Relaxed crystal structures

Mn2IBr2F (Cm), relaxed in r2SCAN+rVV10:
{"group": "Cm", "cell": {"a": 6.955, "b": 3.728, "c": 11.118, "beta": 91.4}, "sites": [["Mn", "2a", 0, 0, 0], ["Mn", "2a", 0.2701, 0, 0.4096], ["I", "2a", 0.6654, 0, 0.8445], ["Br", "2a", -0.0328, 0, 0.5445], ["Br", "2a", 0.3385, 0, 0.1364], ["F", "2a", 0.6722, 0, 0.3443]]}

MnOBr (P21/m), relaxed in r2SCAN+rVV10:
{"group": "P2_1/m", "cell": {"a": 3.561, "b": 3.715, "c": 8.312, "beta": 97.2}, "sites": [["Mn", "2e", 0.7025, 0.25, 0.1106], ["O", "2e", 0.2811, 0.25, -0.0576], ["Br", "2e", 0.2181, 0.25, 0.3267]]}

MnNBr (Pmmn), relaxed in r2SCAN+rVV10:
{"group": "Pmmn", "origin": 2, "cell": {"a": 3.808, "b": 3.188, "c": 8.212}, "sites": [["Mn", "2b", 0.25, 0.75, 0.094], ["N", "2a", 0.25, 0.25, -0.0495], ["Br", "2a", 0.25, 0.25, 0.324]]}

MnBr3 (P-1), relaxed in r2SCAN+rVV10:
{"group": "P-1", "cell": {"a": 6.304, "b": 6.302, "c": 7.05, "alpha": 66.98, "beta": 116.94, "gamma": 115.6}, "sites": [["Mn", "2i", 0.8292, 0.1699, 0.0013], ["Br", "2i", 0.2185, 0.06, 0.2388], ["Br", "2i", 0.9167, 0.4089, 0.2399], ["Br", "2i", 0.565, 0.7576, 0.2395]]}

LiMn2Br6 (P1), relaxed in r2SCAN+rVV10:
{"group": "P1", "cell": {"a": 6.482, "b": 6.486, "c": 7.145, "alpha": 65.39, "beta": 116.65, "gamma": 117.82}, "sites": [["Mn", "1a", 0.833, 0.167, 0], ["Mn", "1a", 0.1742, 0.8253, -0.0035], ["Li", "1a", 0.499, 0.5005, 0.0006], ["Br", "1a", 0.2271, 0.0773, 0.234], ["Br", "1a", 0.7668, 0.9264, 0.7628], ["Br", "1a", 0.9206, 0.4093, 0.2401], ["Br", "1a", 0.4362, 0.2387, 0.76], ["Br", "1a", 0.58, 0.7581, 0.2469], ["Br", "1a", 0.0813, 0.5791, 0.7499]]}

Mn2O(OH)Br2 (Pm), relaxed in r2SCAN+rVV10:
{"group": "Pm", "cell": {"a": 6.711, "b": 3.556, "c": 5.511, "beta": 119.69}, "sites": [["Mn", "1a", 0, 0, 0], ["Mn", "1b", 0.3617, 0.5, -0.0689], ["O", "1b", 0.1577, 0.5, 0.0462], ["O", "1a", 0.4804, 0, 0.0977], ["H", "1a", 0.5228, 0, 0.2936], ["Br", "1b", 0.6291, 0.5, 0.7305], ["Br", "1a", 0.0539, 0, 0.5056]]}

Mn(OH)Br (P3m1), relaxed in r2SCAN+rVV10:
{"group": "P3m1", "cell": {"a": 3.554, "c": 5.318}, "sites": [["Mn", "1a", 0, 0, 0], ["O", "1b", "1/3", "2/3", 0.14], ["H", "1b", "1/3", "2/3", 0.3228], ["Br", "1c", "2/3", "1/3", 0.6605]]}

Mn3Br4Cl4 (C2/m), relaxed in r2SCAN+rVV10:
{"group": "C2/m", "cell": {"a": 12.424, "b": 7.412, "c": 6.207, "beta": 76.43}, "sites": [["Mn", "2b", 0, 0.5, 0], ["Mn", "4e", 0.25, 0.25, 0], ["Br", "4i", 0.13, 0.5, 0.2767], ["Br", "4i", 0.3567, 0.5, 0.7683], ["Cl", "8j", 0.1239, 0.2568, 0.7891]]}

LiMn2Br2Cl4 (P1), relaxed in r2SCAN+rVV10:
{"group": "P1", "cell": {"a": 6.271, "b": 6.273, "c": 6.849, "alpha": 65.26, "beta": 116.36, "gamma": 117.97}, "sites": [["Mn", "1a", 0.833, 0.167, 0], ["Mn", "1a", 0.1701, 0.8304, -0.0033], ["Li", "1a", 0.5187, 0.4802, -0.0033], ["Cl", "1a", 0.2392, 0.0675, 0.2214], ["Cl", "1a", 0.7904, 0.9078, 0.7755], ["Cl", "1a", 0.9231, 0.4177, 0.2361], ["Cl", "1a", 0.4295, 0.2272, 0.7605], ["Br", "1a", 0.5653, 0.7429, 0.2482], ["Br", "1a", 0.0915, 0.593, 0.7446]]}

Mn3SBr2Cl3 (P1), relaxed in r2SCAN+rVV10:
{"group": "P1", "cell": {"a": 6.304, "b": 6.422, "c": 7.002, "alpha": 63.27, "beta": 89.71, "gamma": 120.39}, "sites": [["Mn", "1a", 0.308, 0.994, 0.008], ["Mn", "1a", -0.0023, 0.3048, 0.0161], ["Mn", "1a", 0.6747, 0.6805, 0.0089], ["S", "1a", 0.9384, 0.8494, 0.2259], ["Br", "1a", 0.5608, 0.15, 0.259], ["Br", "1a", 0.2362, 0.4905, 0.2719], ["Cl", "1a", 0.7088, 0.1518, 0.7784], ["Cl", "1a", 0.0845, 0.8161, 0.7785], ["Cl", "1a", 0.421, 0.4975, 0.7687]]}

Mn5Br4Cl8 (P1), relaxed in r2SCAN+rVV10:
{"group": "P1", "cell": {"a": 6.398, "b": 10.871, "c": 7.037, "alpha": 57.67, "beta": 90.91, "gamma": 88.73}, "sites": [["Mn", "1a", 0.5, 0.169, 0], ["Mn", "1a", -0.0107, 0.3474, -0.0208], ["Mn", "1a", 0.4838, 0.5161, -0.04], ["Mn", "1a", -0.0046, 0.7033, -0.0399], ["Mn", "1a", 0.4936, 0.864, -0.0171], ["Cl", "1a", 0.6509, 0.9282, 0.2343], ["Cl", "1a", 0.3478, 0.0901, 0.7511], ["Br", "1a", 0.1483, 0.1101, 0.2357], ["Br", "1a", 0.8375, 0.271, 0.7425], ["Cl", "1a", 0.6568, 0.2765, 0.2182], ["Cl", "1a", 0.323, 0.4233, 0.742], ["Cl", "1a", 0.1472, 0.4391, 0.192], ["Cl", "1a", 0.8274, 0.5851, 0.7504], ["Br", "1a", 0.6496, 0.61, 0.2193], ["Br", "1a", 0.3094, 0.7736, 0.6974], ["Cl", "1a", 0.189, 0.7767, 0.1836], ["Cl", "1a", 0.7774, 0.9244, 0.7505]]}

Mn5Br6Cl6 (P1), relaxed in r2SCAN+rVV10:
{"group": "P1", "cell": {"a": 6.395, "b": 11.06, "c": 7.161, "alpha": 57.36, "beta": 91.55, "gamma": 88.84}, "sites": [["Mn", "1a", 0.5, 0.169, 0], ["Mn", "1a", -0.01, 0.3454, -0.0184], ["Mn", "1a", 0.4853, 0.5114, -0.035], ["Mn", "1a", -0.0044, 0.6937, -0.0312], ["Mn", "1a", 0.4936, 0.8516, -0.0132], ["Br", "1a", 0.6658, 0.9188, 0.2508], ["Br", "1a", 0.3342, 0.0914, 0.7401], ["Br", "1a", 0.1576, 0.1095, 0.2316], ["Br", "1a", 0.8305, 0.2701, 0.7474], ["Cl", "1a", 0.6628, 0.2723, 0.2166], ["Cl", "1a", 0.3209, 0.4208, 0.7489], ["Cl", "1a", 0.1516, 0.4343, 0.1944], ["Cl", "1a", 0.8255, 0.5805, 0.7559], ["Br", "1a", 0.6544, 0.5986, 0.2234], ["Br", "1a", 0.3052, 0.7658, 0.7065], ["Cl", "1a", 0.1931, 0.7661, 0.1883], ["Cl", "1a", 0.7777, 0.9136, 0.7614]]}

Mn3Br2Cl5 (P-1), relaxed in r2SCAN+rVV10:
{"group": "P-1", "cell": {"a": 9.558, "b": 9.618, "c": 7.118, "alpha": 98.19, "beta": 113.85, "gamma": 118.57}, "sites": [["Mn", "2i", 0.2851, 0.8547, 0.0102], ["Mn", "2i", 0.407, 0.2787, -0.0196], ["Mn", "2i", 0.1382, 0.4161, -0.0032], ["Br", "2i", 0.3467, 0.1128, 0.2409], ["Br", "2i", 0.0442, 0.2619, 0.25], ["Cl", "2i", 0.9123, 0.8222, 0.255], ["Cl", "2i", 0.6103, 0.9711, 0.2342], ["Cl", "2i", 0.2002, 0.6878, 0.2384], ["Cl", "2i", 0.4889, 0.5474, 0.2413], ["Cl", "2i", 0.7614, 0.3881, 0.2139]]}
